Relaxed structures: P42/mnm MgF2(110) on P63/mmc BN(0001)

3 cells of MgF2(110) on 11 of BN(0001), with [1-10] along [5-4-10]; the film is strained by +3.6% and −2.3% in the plane and +0.2% along its normal. The learned potential PET-MAD placed the film on the substrate, for up to three pairs of terminations. DFT then relaxed up to 6 Å on each side of the interface, with the rest of the substrate held and the rest of the film rigid, and the same atoms of each slab alone.

The strained slab of P42/mnm MgF2(110) alone (72 F and 36 Mg atoms), relaxed in r2SCAN+rVV10:
108
Lattice="-1.2511 6.5011 0 -8.758 -2.1671 0 0 0 32" pbc="T T F"
F -6.734 0.794 6.542
F -3.815 1.517 6.542
F -0.896 2.239 6.542
F -7.836 -1.603 7.738
F -4.917 -0.88 7.738
F -1.997 -0.158 7.738
Mg -8.193 0.432 7.682
Mg -5.274 1.154 7.682
Mg -2.355 1.877 7.682
F -8.55 2.466 7.742
F -5.631 3.188 7.742
F -2.712 3.911 7.741
Mg -7.359 4.044 7.935
Mg -4.44 4.766 7.935
Mg -1.52 5.488 7.935
F -6.733 0.791 9.101
F -3.814 1.514 9.101
F -0.895 2.236 9.101
F -7.359 4.044 9.851
F -4.44 4.767 9.851
F -1.52 5.489 9.851
F -7.912 -0.853 11.112
F -4.992 -0.131 11.112
F -2.073 0.592 11.112
Mg -6.733 0.792 11.073
Mg -3.814 1.515 11.073
F -8.474 1.715 11.11
Mg -0.894 2.237 11.072
F -5.555 2.438 11.11
F -2.635 3.16 11.11
Mg -8.818 3.682 11.148
Mg -5.899 4.404 11.148
Mg -2.98 5.126 11.148
F -7.359 4.042 12.405
F -4.439 4.764 12.405
F -1.52 5.487 12.405
F -6.733 0.793 13.089
F -3.814 1.515 13.089
F -0.894 2.238 13.089
F -7.844 -1.543 14.373
F -4.925 -0.821 14.373
F -2.006 -0.098 14.373
Mg -8.193 0.431 14.373
Mg -5.273 1.153 14.373
Mg -2.354 1.875 14.373
F -8.54 2.404 14.373
F -5.621 3.126 14.373
F -2.701 3.849 14.373
Mg -7.358 4.042 14.373
Mg -4.439 4.765 14.373
Mg -1.519 5.487 14.373
F -6.733 0.791 15.656
F -3.814 1.514 15.656
F -0.894 2.236 15.656
F -7.359 4.043 16.34
F -4.439 4.766 16.34
F -1.52 5.488 16.34
F -7.914 -0.847 17.624
F -4.995 -0.124 17.624
F -2.076 0.598 17.624
Mg -6.733 0.792 17.624
Mg -3.813 1.514 17.624
F -8.47 1.708 17.624
Mg -0.894 2.236 17.624
F -5.551 2.43 17.624
F -2.631 3.152 17.624
Mg -8.818 3.681 17.624
Mg -5.899 4.403 17.624
Mg -2.98 5.126 17.624
F -7.359 4.042 18.908
F -4.439 4.764 18.908
F -1.52 5.487 18.908
F -6.733 0.793 19.591
F -3.814 1.515 19.591
F -0.894 2.238 19.591
Mg -8.194 0.433 20.847
Mg -5.274 1.155 20.847
Mg -2.355 1.877 20.847
F -7.848 -1.535 20.89
F -4.929 -0.812 20.89
F -2.01 -0.09 20.89
F -8.54 2.398 20.887
F -5.62 3.121 20.887
F -2.701 3.843 20.887
Mg -7.36 4.043 20.924
Mg -4.441 4.765 20.924
Mg -1.522 5.488 20.924
F -6.735 0.798 22.147
F -3.815 1.52 22.147
F -0.896 2.242 22.147
F -7.356 4.04 22.899
F -4.437 4.763 22.899
F -1.517 5.485 22.899
Mg -6.735 0.795 24.057
Mg -3.815 1.517 24.057
Mg -0.896 2.24 24.057
F -7.926 -0.785 24.262
F -5.007 -0.062 24.262
F -2.087 0.66 24.262
F -8.464 1.65 24.268
F -5.544 2.373 24.268
F -2.625 3.095 24.268
Mg -8.817 3.684 24.308
Mg -5.898 4.406 24.308
Mg -2.978 5.129 24.308
F -7.359 4.05 25.462
F -4.439 4.772 25.462
F -1.52 5.494 25.462
